Relaxed structures from a DFT study of these cases:
- an O vacancy with added 2 F near the interface of amorphous SiO2 on amorphous InGaZnO4
- an O vacancy near the interface of amorphous SiO2 on amorphous InGaZnO4

They can include metastable forms and reference structures, such as a clean host or a free molecule. Learned potentials proposed many of the starting structures, and made any amorphous part.

A periodic cell (F2Ga20In20O149Si35Zn20), relaxed in r2SCAN:
246
Lattice="11 0 0 0 11 0 0 0 26.3236" pbc="T T T"
O 6.874 4.544 0.015
O 7.635 9.965 0.141
Si 9.331 10.09 0.088
O 4.728 10.283 0.121
O 6.716 1.887 0.411
O 9.757 0.556 0.47
O 1.557 7.464 0.521
Zn 8.83 2.15 0.637
O 4.637 3.753 0.594
Zn 0.462 5.779 0.59
Ga 6.29 0.145 0.722
O 2.157 2.491 0.739
O 2.064 10.407 0.812
In 5.414 5.798 0.956
O 9.56 6.013 1.017
O 10.013 9.031 1.142
O 6.661 7.47 1.161
In 8.659 7.577 1.905
Ga 0.941 8.739 1.881
Zn 3.005 3.877 1.984
In 1.895 1.001 2.204
O 9.045 3.253 2.196
O 1.077 4.734 2.195
O 6.088 10.783 2.488
O 4.314 5.409 2.695
Zn 4.637 9.38 2.669
O 2.731 8.461 2.818
Ga 10.696 3.625 2.866
O 10.974 7.49 3.068
O 0.744 10.248 3.142
O 6.014 2.85 3.161
O 0.45 2.024 3.321
O 3.529 10.934 3.3
O 3.149 2.54 3.445
Zn 7.871 2.499 3.494
Zn 3.681 7.005 3.749
O 8.181 8.551 3.675
Ga 5.571 4.514 3.795
O 7.03 5.638 3.915
Zn 0.819 5.925 3.895
Zn 7.428 10.294 3.862
In 5.051 1.206 3.995
Ga 2.27 9.845 4.139
O 8.575 0.832 4.231
O 5.159 8.23 4.234
O 10.377 4.548 4.499
In 10.661 0.617 4.658
In 9.986 8.193 4.777
O 2.438 6.135 4.927
Zn 6.849 7.412 4.868
Ga 2.583 2.215 5.178
O 6.183 10.893 5.271
O 1.778 0.562 5.378
In 8.414 4.952 5.38
O 4.787 4.588 5.457
O 7.313 3.159 5.564
O 2.687 9.008 5.688
O 10.585 9.851 5.764
O 4.289 1.897 5.907
O 8.625 6.97 5.856
Zn 5.05 9.316 5.944
O 0.222 7.011 6.078
In 7.945 1.241 6.345
O 10.126 1.883 6.296
O 1.883 3.563 6.278
Zn 10.889 3.674 6.314
Ga 3.174 4.982 6.28
Ga 1.923 7.531 6.505
Ga 5.656 3.509 6.735
O 6.236 7.936 6.914
In 2.035 10.487 7.236
O 9.467 4.778 7.285
O 3.062 6.397 7.428
Ga 10.023 6.637 7.476
O 8.193 10.513 7.472
O 6.173 1.832 7.594
O 6.623 4.917 7.642
Zn 10.068 9.838 7.645
O 4.281 10.146 7.551
Ga 4.542 0.969 7.657
O 4.024 3.898 7.908
Ga 7.541 8.829 7.851
O 2.779 1.268 8.175
O 1.606 8.616 8.153
Zn 10.396 1.667 8.313
Zn 5.682 6.596 8.345
O 9.24 8.13 8.28
O 0.363 0.013 8.418
O 8.526 2.228 8.461
Ga 2.412 3.027 8.451
Ga 7.989 4.036 8.589
O 0.395 6.151 8.724
O 0.579 3.253 8.772
Ga 6.865 1.446 9.387
In 2.314 6.939 9.38
O 4.386 7.605 9.485
Ga 10.8 4.708 9.646
O 6.868 9.083 9.562
O 5.08 0.708 9.665
In 4.79 9.6 9.692
Zn 4.836 4.074 9.848
O 6.635 3.291 9.896
O 8.961 4.897 9.934
Zn 0.977 9.628 9.964
O 3.125 3.011 10.255
O 6.309 6.089 10.429
O 3.49 5.524 10.575
O 2.89 10.116 10.664
O 10.347 10.37 10.739
In 8.428 9.584 10.835
O 7.723 0.704 10.854
In 3.165 1.107 10.988
O 1.422 7.963 11.033
Ga 7.959 5.89 11.215
O 0.516 5.03 11.329
Ga 4.794 6.694 11.304
O 9.784 2.546 11.507
Zn 2.321 4.244 11.531
In 7.722 2.697 11.742
O 9.008 7.329 11.652
Ga 10.62 0.898 11.768
O 1.287 1.655 12.033
O 4.786 8.453 12.044
O 5.719 2.528 12.329
In 0.154 6.99 12.396
Zn 10.392 3.99 12.555
O 7.672 4.657 12.576
In 2.761 8.832 12.656
O 7.532 9.456 12.697
O 3.669 1.073 13.052
O 4.562 5.677 13.071
O 9.886 0.079 13.274
O 2.191 6.814 13.373
O 1.353 10.009 13.415
Zn 7.942 0.219 13.477
Si 5.163 1.549 13.532
O 2.421 4.123 13.458
Ga 5.775 9.213 13.516
Zn 8.571 8.042 13.593
O 5.993 0.151 13.656
O 10.225 5.508 13.71
O 10.425 8.474 13.689
In 5.99 4.249 13.894
Si 3.103 5.567 13.889
In 1.995 1.928 14.032
O 8.138 2.136 13.984
Si 10.893 10.051 14.153
F 10.674 2.764 14.295
O 6.731 7.835 14.418
O 4.117 9.258 14.51
O 5.147 2.554 14.772
F 0.616 0.53 14.965
Si 9.217 2.557 15.09
Si 9.724 5.477 15.255
O 6.355 5.376 15.509
O 3.399 5.62 15.478
O 8.666 6.681 15.533
O 8.986 4.062 15.591
O 10.006 9.914 15.581
Si 7.008 6.8 15.653
O 2.327 2.316 15.963
Si 4.056 9.802 16.056
O 0.033 5.597 16.169
O 9.513 1.519 16.252
O 5.382 10.688 16.294
O 2.77 10.714 16.398
Si 9.421 10.931 16.673
O 7.838 10.672 16.788
Si 3.59 5.138 17.017
O 6.567 7.484 17.047
Si 2.538 1.195 17.08
O 4.51 3.837 17.106
O 4.141 8.594 17.122
Si 6.445 0.234 17.362
O 6.363 1.852 17.434
O 2.107 4.909 17.654
Si 0.585 5.442 17.668
Si 5.173 7.599 17.871
O 3.833 1.507 18.025
Si 5.021 2.603 17.976
O 4.367 6.214 17.951
O 1.291 1.163 18.105
O 10.118 10.707 18.104
O 0.537 6.933 18.31
O 10.613 4.456 18.515
O 6.214 10.674 18.863
Si 0.031 0.716 18.976
O 10.083 1.985 19.337
O 5.638 8.147 19.335
O 5.391 3.131 19.469
O 2.534 8.047 19.694
Si 10.358 3.5 19.796
Si 1.073 7.342 19.764
Si 5.717 9.644 19.985
O 0.523 10.99 20.325
O 3.128 4.091 20.422
O 0.069 8.385 20.49
O 4.202 9.939 20.488
O 1.216 5.995 20.64
O 0.679 3.451 20.722
Si 4.7 3.881 20.698
O 9.12 4.054 20.708
O 5.304 5.37 20.924
Si 3.239 8.748 20.982
Si 1.76 4.56 21.118
Si 0.562 9.713 21.296
O 6.624 9.766 21.313
O 4.006 7.596 21.833
O 2.06 9.424 21.856
O 4.905 3.024 22.055
Si 5.025 6.387 22.145
Si 8.801 3.939 22.289
O 7.498 3.026 22.546
O 6.47 6.989 22.497
O 10.653 9.989 22.577
O 1.952 4.68 22.71
Si 6.628 10.359 22.836
O 5.976 0.838 22.9
O 8.896 8.056 22.864
Si 6.058 2.436 23.015
O 10.129 3.391 23.029
O 8.537 5.404 23.002
Si 7.873 6.877 23.245
O 8.194 10.594 23.202
O 4.409 5.52 23.398
Si 9.374 9.524 23.402
Si 2.941 5.022 23.925
O 5.933 9.374 23.892
O 5.752 2.896 24.541
Si 10.557 3.412 24.596
O 2.37 6.312 24.741
O 0.729 2.326 24.834
O 2.971 3.66 24.813
O 7.621 6.92 24.859
O 9.757 9.485 24.965
O 2.981 0.892 25.145
O 2.839 9.058 25.09
O 10.899 4.905 25.183
Si 2.238 2.338 25.446
O 9.125 3.149 25.354
In 8.709 5.245 25.667
Si 2.76 7.547 25.717
In 6.184 8.429 25.653
Si 3.141 10.446 25.916
Si 5.936 3.209 26.113
O 4.313 7.258 26.203

A periodic cell (F2Ga20In20O149Si35Zn20), relaxed in r2SCAN:
246
Lattice="11 0 0 0 11 0 0 0 26.3236" pbc="T T T"
Si 9.316 10.046 0.126
O 4.714 10.245 0.129
O 7.624 9.937 0.213
O 9.775 0.521 0.427
O 6.721 1.849 0.378
O 4.649 3.709 0.545
O 1.563 7.437 0.518
Zn 8.834 2.108 0.586
Zn 0.469 5.758 0.567
Ga 6.263 0.124 0.727
O 2.145 2.467 0.721
O 2.044 10.379 0.798
In 5.421 5.745 0.93
O 9.57 5.986 1.005
O 6.675 7.403 1.159
O 10.012 9.017 1.194
In 8.661 7.535 1.918
Ga 0.924 8.722 1.882
Zn 2.985 3.861 1.956
O 9.034 3.224 2.143
In 1.855 0.981 2.183
O 1.062 4.716 2.182
O 6.032 10.798 2.494
O 4.273 5.395 2.653
Zn 4.582 9.393 2.671
Ga 10.671 3.613 2.838
O 2.687 8.46 2.826
O 5.976 2.857 3.141
O 10.948 7.47 3.075
O 0.711 10.252 3.129
O 0.433 2.025 3.326
O 3.473 10.935 3.301
O 3.11 2.539 3.423
Zn 7.834 2.504 3.436
O 8.162 8.582 3.642
Zn 3.652 6.996 3.724
Ga 5.536 4.524 3.767
O 6.991 5.657 3.848
Zn 0.799 5.907 3.875
Zn 7.379 10.306 3.86
In 4.992 1.222 3.978
O 8.54 0.85 4.205
O 5.117 8.234 4.225
Ga 2.217 9.852 4.155
O 10.339 4.544 4.467
In 10.622 0.609 4.644
Zn 6.816 7.446 4.825
In 9.948 8.185 4.773
O 2.402 6.151 4.921
Ga 2.5 2.229 5.146
In 8.388 4.995 5.319
O 6.127 10.918 5.257
O 1.73 0.563 5.388
O 4.737 4.623 5.424
O 7.284 3.212 5.527
O 2.655 9.01 5.692
O 10.627 9.828 5.735
O 8.547 6.997 5.8
O 4.206 1.925 5.87
Zn 4.994 9.338 5.943
O 0.168 6.98 6.089
In 7.912 1.287 6.304
O 10.106 1.888 6.281
O 1.822 3.583 6.266
Zn 10.83 3.689 6.295
Ga 3.125 5 6.279
Ga 1.868 7.539 6.49
Ga 5.626 3.566 6.688
O 6.204 8.005 6.92
O 9.421 4.832 7.264
In 1.97 10.494 7.261
O 2.971 6.4 7.448
O 8.217 10.53 7.352
O 6.099 1.878 7.5
Ga 10.021 6.651 7.525
O 4.207 10.185 7.536
Ga 4.453 1.009 7.585
O 6.571 4.988 7.591
Zn 10.055 9.805 7.592
O 3.964 3.923 7.866
Ga 7.507 8.906 7.852
O 1.494 8.619 8.121
O 2.696 1.305 8.165
O 9.186 8.137 8.249
Zn 10.32 1.677 8.307
Zn 5.673 6.678 8.321
O 8.456 2.316 8.361
Ga 2.338 3.064 8.431
O 0.263 0.007 8.462
Ga 7.969 4.121 8.491
O 0.512 3.264 8.795
O 0.33 6.174 8.83
Ga 6.728 1.585 9.276
In 2.272 7.049 9.396
O 4.359 7.691 9.443
O 6.866 9.296 9.539
O 5.005 0.799 9.576
Zn 4.756 4.205 9.75
Ga 10.78 4.699 9.742
In 4.766 9.682 9.721
O 6.535 3.403 9.823
O 8.92 4.762 9.984
Zn 0.87 9.744 10.018
O 3.082 3.091 10.242
O 6.33 6.236 10.375
O 2.775 10.17 10.543
O 7.734 0.936 10.637
O 3.505 5.627 10.589
In 8.369 9.982 10.846
In 3.177 1.145 10.899
O 10.38 10.532 11.007
O 1.404 8.075 11.086
Ga 7.955 5.93 11.18
Ga 4.808 6.846 11.255
O 0.505 5.008 11.409
In 7.856 2.847 11.514
Zn 2.338 4.341 11.531
O 9.097 7.265 11.606
O 9.853 2.551 11.839
O 4.728 8.554 12.03
Ga 10.764 0.967 12.166
O 1.529 1.634 12.228
O 5.987 2.407 12.384
In 0.174 7.017 12.364
O 4.226 0.345 12.541
O 7.584 4.691 12.511
O 7.382 9.449 12.52
In 2.759 9.127 12.707
Zn 10.57 3.974 12.89
O 4.651 5.784 13.092
Zn 8.488 8.112 13.315
Si 5.245 1.304 13.355
O 2.46 4.368 13.463
O 2.287 7.033 13.458
Ga 5.832 9.355 13.511
O 9.852 0.19 13.602
In 5.847 4.14 13.667
O 10.283 5.676 13.742
O 10.336 8.502 13.665
O 1.313 10.198 13.749
Si 3.187 5.77 13.917
O 6.321 0.294 14.063
In 2.234 2.292 14.158
O 4.377 2.39 14.232
Si 10.783 9.963 14.234
F 0.222 2.862 14.291
O 6.784 7.82 14.387
O 4.189 9.295 14.526
Zn 8.08 1.055 14.68
O 7.17 2.889 14.884
Si 9.941 5.712 15.311
O 6.795 5.307 15.414
O 3.604 5.624 15.492
Si 7.216 6.909 15.639
O 9.251 4.312 15.706
O 8.85 6.885 15.665
O 10.408 9.962 15.817
Si 7.713 3.972 15.924
O 9.269 1.367 16.132
O 2.075 1.995 16.117
O 0.299 5.803 16.143
Si 4.05 9.596 16.132
O 5.39 10.361 16.54
O 2.768 10.476 16.541
Si 9.448 10.909 16.743
O 7.884 10.362 16.778
O 4.558 3.637 16.931
Si 3.713 5.019 17.002
O 6.596 7.385 17.028
O 4.079 8.25 17.036
Si 2.487 0.942 17.221
O 6.318 1.61 17.389
Si 6.545 10.999 17.428
F 7.461 3.905 17.473
O 2.225 4.849 17.627
Si 0.738 5.49 17.659
Si 5.025 2.441 17.936
Si 5.208 7.446 17.873
O 4.572 5.97 18.002
O 3.815 1.389 18.063
O 0.718 6.96 18.334
O 9.979 10.718 18.261
O 1.348 0.829 18.352
O 10.697 4.543 18.468
O 6.457 10.591 18.987
Si 10.951 0.674 19.11
O 10.13 2.063 19.267
O 5.667 8.085 19.298
O 5.383 3.104 19.375
Si 10.398 3.57 19.733
O 2.657 8.083 19.707
Si 1.206 7.369 19.796
Si 5.852 9.543 20.027
O 3.158 4.023 20.424
O 0.19 8.398 20.519
O 4.354 9.929 20.514
O 0.264 0.045 20.564
Si 4.737 3.834 20.648
O 0.699 3.496 20.68
O 9.164 4.109 20.666
O 1.359 6.024 20.667
O 5.305 5.338 20.9
Si 3.335 8.787 21.003
Si 1.81 4.549 21.117
O 6.737 9.589 21.369
Si 0.605 9.713 21.39
O 2.164 9.541 21.816
O 4.045 7.596 21.861
O 4.987 2.956 21.982
Si 5.034 6.346 22.136
Si 8.849 3.925 22.245
O 7.564 2.982 22.482
O 6.483 6.927 22.493
O 1.963 4.63 22.715
O 6.087 0.779 22.832
O 10.82 9.778 22.778
Si 6.745 10.3 22.842
O 8.913 7.989 22.862
Si 6.133 2.38 22.958
O 10.176 3.375 22.985
O 8.552 5.356 23.007
Si 7.88 6.824 23.248
O 8.32 10.551 23.171
O 4.415 5.469 23.378
Si 9.428 9.419 23.454
Si 2.953 4.981 23.923
O 6.041 9.37 23.937
O 5.8 2.84 24.482
Si 10.575 3.382 24.56
O 2.388 6.271 24.744
O 0.741 2.29 24.804
O 2.99 3.615 24.802
O 7.623 6.869 24.858
O 9.685 9.344 25.037
O 2.987 0.855 25.138
O 2.841 9.022 25.081
O 10.912 4.869 25.169
O 9.138 3.111 25.305
Si 2.243 2.302 25.43
In 8.725 5.203 25.658
Si 2.77 7.513 25.717
In 6.213 8.387 25.678
Si 3.132 10.409 25.912
Si 5.949 3.168 26.061
O 4.324 7.229 26.2
O 6.885 4.499 26.299

A periodic cell (F2Ga20In20O149Si35Zn20), relaxed in r2SCAN:
246
Lattice="11 0 0 0 11 0 0 0 26.3236" pbc="T T T"
Si 9.323 10.068 0.12
O 4.769 10.28 0.054
O 7.633 9.954 0.209
O 9.778 0.541 0.441
O 6.743 1.876 0.399
O 1.565 7.465 0.513
Zn 8.856 2.14 0.61
O 4.666 3.722 0.56
Zn 0.458 5.779 0.589
Ga 6.287 0.147 0.741
O 2.173 2.502 0.737
O 2.116 10.424 0.814
In 5.415 5.77 0.906
O 9.551 6.019 0.984
O 6.649 7.443 1.149
O 10.017 9.027 1.182
In 8.636 7.562 1.897
Ga 0.933 8.715 1.901
Zn 2.998 3.882 1.986
In 1.895 1 2.201
O 9.047 3.237 2.181
O 1.063 4.731 2.199
O 6.045 10.787 2.503
O 4.304 5.404 2.66
Zn 4.618 9.382 2.727
O 2.724 8.46 2.835
Ga 10.69 3.615 2.868
O 10.97 7.472 3.082
O 0.738 10.247 3.137
O 5.997 2.845 3.164
O 0.448 2.017 3.329
O 3.504 10.938 3.341
O 3.13 2.547 3.452
Zn 7.856 2.5 3.472
Zn 3.674 6.99 3.745
O 8.165 8.566 3.654
Ga 5.561 4.52 3.774
O 7.02 5.642 3.887
Zn 0.802 5.907 3.914
Zn 7.407 10.303 3.869
In 5.026 1.217 4.021
O 8.555 0.844 4.232
Ga 2.241 9.845 4.161
O 5.141 8.222 4.282
O 10.366 4.526 4.509
In 10.637 0.621 4.666
In 9.958 8.185 4.774
O 2.426 6.135 4.929
Zn 6.842 7.425 4.867
Ga 2.535 2.222 5.176
O 6.171 10.905 5.287
O 1.734 0.571 5.416
O 4.77 4.596 5.435
In 8.406 4.962 5.361
O 7.296 3.179 5.569
O 2.652 9.015 5.708
O 8.578 6.977 5.827
O 10.559 9.846 5.755
O 4.23 1.893 5.917
Zn 5.043 9.328 5.994
O 0.186 6.992 6.082
O 10.099 1.872 6.322
O 1.858 3.573 6.302
Ga 3.168 5.003 6.289
In 7.919 1.256 6.352
Zn 10.852 3.67 6.36
Ga 1.882 7.538 6.51
Ga 5.651 3.552 6.73
O 6.234 7.997 6.99
O 9.431 4.807 7.289
In 2 10.495 7.274
O 3.01 6.412 7.446
Ga 10.014 6.643 7.508
O 8.183 10.55 7.506
O 6.131 1.867 7.58
Zn 10.047 9.827 7.627
O 4.23 10.176 7.569
Ga 4.494 0.998 7.654
O 6.59 4.96 7.65
O 4.004 3.931 7.87
Ga 7.527 8.883 7.95
O 1.523 8.624 8.139
O 2.727 1.296 8.236
O 9.22 8.135 8.274
Zn 10.339 1.668 8.356
Ga 2.363 3.086 8.406
Zn 5.679 6.655 8.382
O 0.3 0.005 8.482
O 8.484 2.282 8.469
Ga 7.963 4.09 8.588
O 0.523 3.274 8.761
O 0.36 6.17 8.781
Ga 6.801 1.524 9.371
In 2.278 7.025 9.399
O 4.354 7.678 9.484
O 5.031 0.755 9.647
Ga 10.77 4.711 9.7
O 6.878 9.169 9.666
Zn 4.802 4.183 9.799
In 4.78 9.651 9.761
O 6.58 3.354 9.907
O 8.926 4.904 9.964
Zn 0.865 9.719 10.011
O 3.11 3.113 10.203
O 6.283 6.17 10.421
O 3.471 5.623 10.58
O 2.807 10.131 10.634
O 7.663 0.806 10.821
In 3.056 1.153 10.804
In 8.353 9.796 11.002
O 10.328 10.456 10.979
O 1.361 8.074 11.069
Ga 7.92 5.908 11.238
Ga 4.776 6.794 11.321
O 0.495 5.023 11.358
Zn 2.312 4.319 11.493
O 9.764 2.574 11.717
In 7.743 2.76 11.722
O 8.95 7.363 11.688
Ga 10.659 0.981 12.02
O 1.35 1.702 11.97
O 4.773 8.59 12.022
In 0.134 7.02 12.34
O 5.804 2.461 12.41
O 7.57 4.68 12.577
In 2.697 9.063 12.7
O 3.675 0.842 12.812
Zn 10.597 3.92 12.807
O 7.569 9.616 12.925
O 4.592 5.779 13.065
O 2.444 4.285 13.418
O 2.221 6.974 13.386
O 9.852 0.186 13.547
Si 5.045 1.447 13.45
Zn 8.492 7.988 13.556
Ga 5.753 9.229 13.562
O 10.322 5.641 13.654
O 10.37 8.497 13.728
O 1.315 10.252 13.714
O 5.909 0.153 13.88
In 5.88 4.153 13.851
Si 3.132 5.715 13.876
Zn 7.887 0.357 14.011
In 2.258 2.144 13.991
F 0.232 2.692 14.131
Si 10.805 9.989 14.2
O 6.623 7.712 14.34
O 4.531 2.553 14.521
O 4.038 9.168 14.504
O 7.713 2.251 14.571
Si 9.838 5.582 15.186
O 9.363 4.085 15.368
O 8.647 6.681 15.414
O 6.42 5.21 15.461
O 3.452 5.633 15.472
Si 6.986 6.682 15.561
Si 8.607 2.761 15.82
O 10.417 10.109 15.788
O 2.038 1.866 15.96
Si 3.988 9.52 16.102
O 0.075 5.846 16.163
O 9.637 1.603 16.319
O 5.397 10.257 16.37
O 7.876 10.745 16.431
O 2.733 10.402 16.562
Si 9.477 0.042 16.71
O 4.327 3.625 16.993
Si 3.586 5.046 16.986
O 6.579 7.341 16.977
F 7.865 3.261 17.127
O 4.066 8.224 17.055
Si 2.382 0.891 17.152
Si 6.47 0.028 17.251
O 6.078 1.583 17.302
O 2.086 4.929 17.61
Si 0.588 5.53 17.648
Si 5.21 7.39 17.846
Si 4.839 2.426 17.929
O 4.497 5.953 17.986
O 3.631 1.368 18.091
O 1.152 0.793 18.195
O 9.787 10.743 18.262
O 0.575 6.987 18.353
O 10.587 4.535 18.46
O 6.55 10.467 18.765
Si 10.841 0.666 19.093
O 10.054 2.063 19.314
O 5.7 8.025 19.269
O 5.319 3.04 19.361
O 2.618 8.096 19.632
Si 10.337 3.581 19.747
Si 1.177 7.37 19.779
Si 5.894 9.525 19.896
O 4.381 9.937 20.329
O 3.129 3.975 20.433
O 0.226 0.02 20.516
Si 4.715 3.813 20.632
O 1.383 6.021 20.631
O 0.19 8.384 20.558
O 0.659 3.514 20.663
O 9.129 4.136 20.703
O 5.272 5.328 20.844
Si 3.357 8.821 20.882
Si 1.791 4.544 21.105
O 6.747 9.658 21.256
Si 0.628 9.721 21.374
O 2.212 9.605 21.717
O 4.078 7.645 21.757
O 4.999 2.972 21.984
Si 5.03 6.369 22.06
Si 8.844 3.947 22.285
O 6.501 6.911 22.415
O 7.568 2.999 22.53
O 1.935 4.643 22.705
O 6.102 0.784 22.811
O 10.871 9.783 22.781
Si 6.777 10.312 22.759
O 8.924 8.003 22.855
Si 6.132 2.383 22.967
O 10.182 3.4 23.007
O 8.554 5.376 23.06
O 8.359 10.568 23.068
Si 7.865 6.856 23.235
O 4.386 5.525 23.316
Si 9.452 9.442 23.424
O 6.115 9.34 23.845
Si 2.938 5.032 23.895
O 5.783 2.82 24.496
Si 10.593 3.415 24.58
O 2.376 6.334 24.702
O 0.765 2.331 24.823
O 2.995 3.685 24.81
O 7.583 6.911 24.84
O 9.678 9.396 25.013
O 3.014 0.911 25.137
O 2.845 9.071 25.077
O 10.926 4.907 25.176
O 9.16 3.142 25.331
Si 2.269 2.356 25.442
In 8.722 5.244 25.622
Si 2.763 7.555 25.699
In 6.194 8.439 25.65
Si 3.167 10.458 25.9
Si 5.96 3.18 26.065
O 4.317 7.255 26.175
O 6.884 4.526 26.267

A periodic cell (F2Ga20In20O149Si35Zn20, charge +1, net moment 1 μB), relaxed in r2SCAN:
246
Lattice="11 0 0 0 11 0 0 0 26.3236" pbc="T T T"
O 6.874 4.555 0.005
Si 9.321 10.1 0.117
O 4.728 10.29 0.113
O 7.626 9.978 0.17
O 6.716 1.9 0.414
O 9.76 0.563 0.5
O 1.55 7.474 0.518
Zn 8.832 2.161 0.618
O 4.639 3.76 0.591
Zn 0.454 5.787 0.584
Ga 6.28 0.162 0.726
O 2.153 2.498 0.736
O 2.067 10.411 0.812
In 5.407 5.81 0.936
O 9.549 6.021 1.009
O 6.634 7.491 1.169
O 10.002 9.039 1.17
In 8.633 7.579 1.891
Ga 0.932 8.74 1.876
Zn 3.012 3.879 1.969
In 1.894 1.003 2.194
O 9.062 3.248 2.193
O 1.08 4.738 2.193
O 6.073 10.793 2.494
O 4.319 5.415 2.69
Zn 4.631 9.381 2.661
O 2.736 8.461 2.816
Ga 10.708 3.622 2.865
O 10.99 7.488 3.073
O 0.742 10.249 3.143
O 6.024 2.851 3.17
O 3.521 10.938 3.309
O 0.481 2.037 3.354
O 3.164 2.548 3.441
Zn 7.877 2.489 3.469
Zn 3.688 7.005 3.741
O 8.178 8.544 3.679
Ga 5.571 4.517 3.784
Zn 7.427 10.29 3.843
O 7.031 5.638 3.922
Zn 0.832 5.921 3.879
In 5.047 1.209 3.991
Ga 2.269 9.836 4.132
O 8.576 0.828 4.219
O 5.16 8.237 4.244
O 10.385 4.54 4.506
In 10.657 0.608 4.648
In 9.99 8.183 4.769
O 2.443 6.132 4.929
Zn 6.855 7.412 4.863
Ga 2.562 2.208 5.154
O 6.2 10.905 5.276
O 1.762 0.559 5.393
In 8.422 4.943 5.368
O 4.789 4.575 5.453
O 7.315 3.155 5.585
O 2.671 9.01 5.691
O 10.56 9.848 5.767
O 4.263 1.881 5.906
O 8.634 6.959 5.863
Zn 5.067 9.322 5.938
O 0.228 7.014 6.084
In 7.928 1.216 6.327
O 10.113 1.86 6.304
O 1.881 3.547 6.293
Zn 10.877 3.651 6.303
Ga 3.175 4.967 6.268
Ga 1.936 7.516 6.489
Ga 5.666 3.503 6.723
O 6.245 7.944 6.927
In 2.013 10.476 7.232
O 9.464 4.77 7.299
O 3.088 6.389 7.418
Ga 10.022 6.633 7.466
O 4.282 10.138 7.544
O 8.172 10.522 7.522
Ga 4.523 0.965 7.631
O 6.157 1.823 7.591
Zn 10.047 9.832 7.636
O 6.607 4.909 7.661
O 4.018 3.874 7.905
Ga 7.549 8.817 7.879
O 2.768 1.236 8.217
O 1.625 8.605 8.166
Zn 10.376 1.644 8.31
Zn 5.672 6.583 8.308
O 9.247 8.118 8.294
Ga 2.395 3.01 8.419
O 8.513 2.224 8.473
O 0.345 10.984 8.452
Ga 7.992 4.035 8.586
O 0.405 6.143 8.722
O 0.568 3.222 8.772
Ga 6.854 1.445 9.364
In 2.335 6.922 9.358
O 4.406 7.591 9.486
Ga 10.806 4.69 9.62
O 6.875 9.067 9.596
O 5.067 0.698 9.671
In 4.797 9.593 9.655
Zn 4.826 4.047 9.813
O 6.625 3.283 9.907
Zn 0.944 9.596 9.944
O 8.976 4.863 9.952
O 3.099 3.004 10.251
O 6.365 6.093 10.438
O 3.523 5.518 10.572
O 2.893 10.076 10.694
O 7.692 0.705 10.848
O 10.342 10.336 10.814
In 3.148 1.087 10.934
In 8.387 9.654 10.868
O 1.427 7.936 11.025
Ga 7.988 5.847 11.236
O 0.523 4.993 11.316
Ga 4.847 6.677 11.283
O 9.777 2.501 11.542
Zn 2.338 4.263 11.508
In 7.717 2.672 11.735
O 9.052 7.264 11.742
Ga 10.617 0.872 11.815
O 4.851 8.44 12.026
O 1.296 1.579 12.095
O 5.729 2.516 12.354
In 0.181 6.938 12.37
Zn 10.382 3.965 12.544
O 7.706 4.616 12.602
In 2.829 8.787 12.571
O 7.598 9.45 12.787
O 3.651 1.026 13.016
O 4.596 5.671 13.075
O 1.154 9.782 13.243
O 9.857 0.098 13.358
O 2.44 4.153 13.449
O 2.223 6.829 13.353
Si 5.131 1.517 13.515
Ga 5.778 9.202 13.517
O 5.98 0.133 13.647
Zn 7.92 0.225 13.624
Zn 8.555 7.945 13.587
O 10.313 5.476 13.714
O 10.483 8.475 13.752
In 5.991 4.198 13.899
Si 3.142 5.591 13.889
In 2.095 2.061 14.033
O 8.122 2.146 14.071
Si 10.828 10.079 14.237
F 10.699 2.714 14.288
O 6.639 7.777 14.395
O 4.06 9.286 14.46
O 5.016 2.53 14.746
F 0.795 0.347 14.853
Si 9.257 2.564 15.121
Si 9.762 5.492 15.238
O 8.656 6.698 15.373
O 6.401 5.303 15.518
O 3.411 5.648 15.478
O 9.062 4.075 15.616
Si 6.986 6.761 15.619
O 10.029 9.921 15.675
O 2.208 2.269 16.003
Si 4.037 9.783 16.034
O 0.018 5.721 16.192
O 9.621 1.523 16.267
O 5.354 10.684 16.259
O 2.753 10.673 16.426
O 7.808 10.76 16.672
Si 9.401 10.964 16.73
Si 3.573 5.163 17.025
O 6.607 7.439 17.029
Si 2.489 1.148 17.112
O 4.435 3.824 17.086
O 4.18 8.546 17.054
Si 6.413 0.259 17.319
O 6.302 1.871 17.395
O 2.084 4.977 17.648
Si 0.566 5.522 17.691
Si 5.21 7.585 17.855
O 3.789 1.498 18.032
Si 4.967 2.609 17.973
O 4.398 6.203 17.955
O 1.243 1.061 18.13
O 9.996 10.732 18.198
O 0.525 7.004 18.341
O 10.59 4.521 18.51
O 6.258 10.675 18.815
Si 10.967 0.733 19.034
O 10.064 2.048 19.319
O 5.675 8.164 19.3
O 5.365 3.146 19.449
O 2.55 8.09 19.69
Si 10.341 3.56 19.792
Si 1.09 7.39 19.792
Si 5.758 9.66 19.957
O 0.434 0.047 20.407
O 3.121 4.097 20.417
O 4.243 9.968 20.442
O 0.098 8.427 20.537
O 1.242 6.03 20.642
O 0.669 3.492 20.702
Si 4.693 3.898 20.693
O 9.112 4.112 20.714
O 5.289 5.391 20.909
Si 3.27 8.798 20.968
Si 1.76 4.583 21.117
Si 0.582 9.754 21.35
O 6.661 9.786 21.284
O 4.029 7.64 21.819
O 2.11 9.509 21.837
O 4.913 3.039 22.044
Si 5.024 6.41 22.134
Si 8.803 3.969 22.297
O 7.502 3.054 22.542
O 6.479 6.992 22.482
O 1.945 4.687 22.71
O 10.719 9.966 22.671
Si 6.666 10.378 22.814
O 6.004 0.853 22.874
O 8.9 8.07 22.875
Si 6.067 2.45 23.006
O 10.136 3.411 23.019
O 8.541 5.421 23.039
O 8.235 10.617 23.172
Si 7.869 6.899 23.255
O 4.398 5.544 23.383
Si 9.389 9.529 23.427
Si 2.936 5.037 23.92
O 5.978 9.391 23.872
O 5.753 2.898 24.535
Si 10.56 3.422 24.588
O 2.361 6.325 24.735
O 0.73 2.335 24.828
O 2.972 3.675 24.812
O 7.602 6.943 24.867
O 9.725 9.48 24.998
O 2.982 0.904 25.143
O 2.833 9.071 25.081
O 10.899 4.914 25.183
O 9.124 3.157 25.34
Si 2.238 2.351 25.44
In 8.707 5.258 25.647
In 6.174 8.454 25.648
Si 2.752 7.56 25.71
Si 3.138 10.456 25.909
Si 5.938 3.219 26.105
O 4.306 7.273 26.194
